Relaxed point defects in Li6Cu4Si5BeZn4S20 (I-4)

Each is one defect in a periodic cell, named by the atoms that it adds and removes. Nearby atoms may have rearranged, and its site needn't be the most stable one. Unless it was free, the lattice is the bulk crystal's, which may come from another functional.

Ni in place of one Cu atom (Be2Cu7Li12NiS40Si10Zn8, charge +1, atomic moments summing to 1.8 μB), loosely relaxed in r2SCAN:
80
Lattice="0 0 10.3055 11.9143 0 0 0 11.9143 0" pbc="T T T"
Si 1.216 8.256 0.012
Li 11.877 11.909 0.026
Si 10.713 3.661 0.059
Cu 2.364 4.74 0.099
Si 5.981 5.898 0.062
Cu 9.574 7.177 0.094
S 2.958 8.941 1.148
S 6.541 10.099 1.119
S 2.009 0.623 1.183
S 5.32 1.792 1.178
S 9.017 3.006 1.195
S 9.819 11.287 1.196
S 0.427 4.278 1.332
S 4.299 5.365 1.264
S 7.633 6.53 1.262
S 11.539 7.659 1.329
Li 1.21 2.398 2.543
Li 10.703 9.531 2.532
Li 5.958 0 2.573
Zn 9.479 1.209 2.591
Zn 4.758 3.526 2.614
Li 8.35 4.73 2.647
Be 0.014 5.957 2.582
Li 3.576 7.172 2.626
Zn 7.139 8.362 2.598
Zn 2.436 10.745 2.586
S 10.238 5.538 3.822
S 1.692 6.386 3.83
S 11.338 1.651 3.908
S 0.59 10.253 3.903
S 7.731 0.634 3.997
S 2.95 3.057 3.982
S 6.572 3.923 3.989
S 5.332 7.985 3.991
S 8.951 8.864 3.958
S 4.19 11.279 3.994
Cu 10.701 3.591 5.057
Si 2.298 4.757 5.108
Li 5.965 5.953 5.14
Si 9.615 7.163 5.091
Cu 1.223 8.325 5.065
Si 0.006 11.913 5.142
Si 7.166 2.294 5.211
Si 4.753 9.622 5.212
Cu 3.59 1.217 5.254
Cu 8.325 10.696 5.251
S 8.861 2.949 6.341
S 0.64 4.185 6.319
S 3.948 5.342 6.319
S 7.986 6.557 6.315
S 11.269 7.74 6.307
S 1.648 0.593 6.388
S 3.057 8.975 6.356
S 10.267 11.337 6.382
S 5.528 1.69 6.484
S 6.382 10.224 6.497
Be 5.979 0.017 7.708
Zn 1.176 2.432 7.732
Li 4.748 3.579 7.684
Zn 8.397 4.759 7.721
Li 11.903 5.961 7.718
Zn 3.505 7.135 7.69
Li 7.177 8.318 7.67
Zn 10.717 9.489 7.709
Li 9.551 1.214 7.77
Li 2.359 10.727 7.762
S 7.641 0.435 8.968
S 4.263 11.545 8.993
S 11.302 2.023 9.148
S 2.998 2.911 9.11
S 6.542 4.306 9.066
S 10.14 5.316 9.144
S 1.784 6.59 9.129
S 5.376 7.551 9.09
S 8.911 9.005 9.109
S 0.607 9.897 9.128
Ni 4.755 9.537 10.045
Cu 7.181 2.371 10.225
Si 8.246 10.708 10.213
Si 3.637 1.264 10.3

Ni in place of one Cu atom (Be2Cu7Li12NiS40Si10Zn8, atomic moments summing to 0.9 μB), relaxed in r2SCAN:
80
Lattice="0 0 10.3055 11.9143 0 0 0 11.9143 0" pbc="T T T"
Li 0.01 0.001 0.004
Si 5.962 5.941 0.022
Si 1.192 8.26 0.04
Si 10.714 3.662 0.055
Cu 2.37 4.749 0.098
Cu 9.546 7.176 0.09
S 2.907 8.931 1.135
S 6.597 10.119 1.11
S 2.027 0.634 1.184
S 5.321 1.791 1.18
S 9.02 3.004 1.193
S 9.894 11.301 1.174
S 0.425 4.282 1.331
S 4.305 5.372 1.261
S 7.62 6.52 1.254
S 11.487 7.646 1.329
Li 1.216 2.4 2.543
Li 10.708 9.535 2.535
Zn 9.49 1.195 2.579
Zn 4.761 3.53 2.601
Li 8.344 4.733 2.643
Be 0.002 5.964 2.58
Li 3.573 7.196 2.603
Zn 7.151 8.385 2.559
Zn 2.433 10.72 2.556
Li 5.96 11.896 2.555
S 10.233 5.534 3.83
S 1.692 6.387 3.824
S 11.341 1.653 3.913
S 0.593 10.262 3.911
S 7.733 0.639 3.986
S 2.957 3.062 3.986
S 6.568 3.927 3.997
S 5.346 7.995 3.973
S 8.955 8.858 3.957
S 4.182 11.272 3.983
Cu 10.701 3.591 5.066
Si 2.305 4.765 5.111
Li 5.958 5.968 5.144
Si 9.613 7.164 5.097
Cu 1.233 8.328 5.064
Si 0.008 -0.001 5.152
Si 7.161 2.289 5.212
Si 4.757 9.621 5.207
Cu 8.317 10.693 5.24
Cu 3.592 1.209 5.253
S 8.859 2.95 6.343
S 0.648 4.185 6.324
S 3.939 5.363 6.333
S 7.981 6.572 6.326
S 11.274 7.738 6.304
S 1.656 0.578 6.402
S 3.065 8.969 6.353
S 10.261 11.337 6.381
S 5.532 1.677 6.49
S 6.382 10.229 6.49
Be 5.967 0 7.745
Zn 1.204 2.432 7.736
Li 4.75 3.581 7.678
Zn 8.383 4.761 7.725
Li 11.907 5.963 7.725
Li 7.156 8.336 7.702
Zn 10.72 9.488 7.708
Li 9.553 1.214 7.771
Zn 3.535 7.163 7.75
Li 2.401 10.708 7.802
S 7.661 0.43 8.969
S 4.291 11.489 9.031
S 11.312 2.03 9.14
S 3.012 2.912 9.12
S 6.537 4.302 9.07
S 10.134 5.314 9.14
S 1.769 6.598 9.138
S 5.371 7.615 9.122
S 8.925 9.015 9.104
S 0.599 9.891 9.12
Cu 7.182 2.362 10.222
Ni 4.757 9.55 10.21
Si 8.274 10.711 10.238
Si 3.663 1.224 10.269

Ni in place of one Cu atom (Be4Cu15Li24NiS80Si20Zn16, charge -1), relaxed in r2SCAN:
160
Lattice="0 11.9143 -10.3055 11.9143 0 -10.3055 -11.9143 0 -10.3055" pbc="T T T"
S 0.573 10.262 -27.005
Cu 1.219 8.324 -25.854
Cu -3.591 10.698 -25.682
S -0.643 7.734 -24.596
S 3.063 8.953 -24.585
S -1.653 11.33 -24.524
S -5.531 10.233 -24.434
Li 0.013 5.963 -23.18
Li -4.744 8.34 -23.24
Zn -1.177 9.489 -23.173
Be 5.934 11.886 -23.152
Zn 3.572 7.182 -23.138
Li 2.427 10.674 -23.095
S 4.304 11.416 -21.891
S -7.641 11.491 -21.94
S -0.614 2.025 -21.776
S -1.776 5.315 -21.776
S 1.784 6.612 -21.779
S 5.363 7.693 -21.795
S -3.006 9.016 -21.8
S 0.613 9.896 -21.779
Cu -7.175 9.545 -20.699
Ni 4.752 9.55 -20.698
Si -3.66 10.712 -20.666
Si -1.202 3.662 -20.553
Si -5.956 5.956 -20.609
Si 5.945 6.001 -20.628
Si 8.218 10.694 -20.645
Li 11.9 11.908 -20.602
Cu 2.372 4.753 -20.525
Cu -2.356 7.179 -20.516
Si 1.244 8.274 -20.538
S 2.981 8.932 -19.487
S 6.531 10.118 -19.493
S -2.896 3.005 -19.418
S 4.302 5.385 -19.366
S -4.301 6.536 -19.371
S 7.602 6.544 -19.364
S -9.016 8.908 -19.42
S -5.312 10.134 -19.443
S -2.028 11.306 -19.443
S 9.88 11.293 -19.434
S 0.428 4.273 -19.281
S -0.416 7.643 -19.276
Li 1.214 2.382 -18.079
Zn 7.13 8.425 -18.07
Li -1.196 9.535 -18.085
Li 10.693 9.529 -18.081
Zn 2.454 10.679 -18.091
Li 5.949 11.877 -18.06
Zn -2.425 1.179 -18.042
Zn 4.765 3.547 -18.039
Li -3.573 4.745 -17.982
Be 0.005 5.965 -18.035
Li -8.34 7.164 -17.984
Li 3.583 7.211 -18.02
Zn -4.762 8.379 -18.028
Zn -9.493 10.72 -18.033
S -1.679 5.532 -16.782
S -10.235 6.379 -16.788
S 1.696 6.382 -16.789
S -0.579 1.649 -16.697
S -2.944 8.857 -16.654
S 0.593 10.269 -16.703
S -4.187 0.647 -16.628
S 2.96 3.055 -16.645
S -5.35 3.938 -16.624
S 6.572 3.927 -16.626
S -6.569 7.979 -16.634
S 5.35 7.989 -16.621
S 8.954 8.852 -16.647
S -7.737 11.272 -16.63
S 4.17 11.267 -16.622
Cu 1.223 8.329 -15.553
Si 0.003 0 -15.452
Cu -1.215 3.588 -15.543
Si -9.612 4.756 -15.506
Si 2.3 4.753 -15.515
Li 5.96 5.961 -15.467
Si -2.294 7.163 -15.511
Si 9.616 7.166 -15.513
Si 0.004 11.91 -15.464
Cu 3.589 1.212 -15.362
Si -4.755 2.3 -15.407
Si 7.154 2.292 -15.397
Li -5.961 5.962 -15.441
Si -7.161 9.616 -15.406
Si 4.752 9.62 -15.408
Cu -3.588 10.695 -15.373
S 8.857 2.946 -14.266
S -3.059 2.955 -14.268
S -11.273 4.178 -14.291
S 0.65 4.173 -14.291
S 3.937 5.338 -14.29
S -7.993 5.359 -14.28
S -3.928 6.586 -14.284
S 7.986 6.565 -14.286
S -0.639 7.744 -14.294
S 3.058 8.962 -14.264
S 1.657 0.558 -14.207
S -1.65 11.337 -14.22
S -6.384 1.689 -14.13
S 5.534 1.669 -14.122
S -5.532 10.231 -14.142
Be -5.957 0.003 -12.886
Zn -10.725 2.427 -12.875
Zn 1.212 2.416 -12.878
Li -7.169 3.588 -12.932
Li 4.749 3.564 -12.928
Zn -3.543 4.772 -12.887
Zn 8.386 4.76 -12.883
Li 0 5.957 -12.886
Zn 3.534 7.146 -12.892
Li -4.78 8.349 -12.897
Zn -1.207 9.49 -12.872
Li -2.38 1.211 -12.837
Li 9.525 1.202 -12.824
Li 2.381 10.704 -12.835
S -4.275 0.428 -11.633
S 7.639 0.417 -11.633
S -5.382 4.319 -11.553
S -0.611 2.03 -11.478
S -8.91 2.9 -11.493
S 3.011 2.89 -11.5
S 6.539 4.305 -11.542
S -1.78 5.314 -11.475
S 1.782 6.599 -11.473
S 5.379 7.607 -11.549
S -3.006 9.01 -11.497
S 0.613 9.887 -11.476
Si -8.254 1.206 -10.358
Si 3.681 1.163 -10.378
Cu -4.743 2.382 -10.402
Cu 7.177 2.357 -10.393
Li 0.016 0.002 -10.301
Si -1.204 3.663 -10.256
Si 1.203 8.253 -10.254
Cu 2.373 4.729 -10.225
Cu -2.379 7.176 -10.215
S -9.89 0.61 -9.137
S 2.041 0.608 -9.136
S -6.6 1.781 -9.14
S 5.324 1.772 -9.134
S -2.9 3.009 -9.118
S 4.307 5.378 -9.065
S 0.427 4.27 -8.979
S -0.424 7.638 -8.98
Li 1.223 2.371 -7.786
Li -5.955 0.003 -7.727
Zn -2.422 1.2 -7.732
Zn 4.765 3.516 -7.735
Li -3.582 4.757 -7.687
Be -0.002 5.953 -7.731
S -1.686 5.532 -6.48
S -0.574 1.655 -6.396
S -4.173 0.646 -6.32
S 2.952 3.061 -6.341
Cu -1.22 3.588 -5.24
Cu 3.587 1.217 -5.067
S 1.651 0.582 -3.909
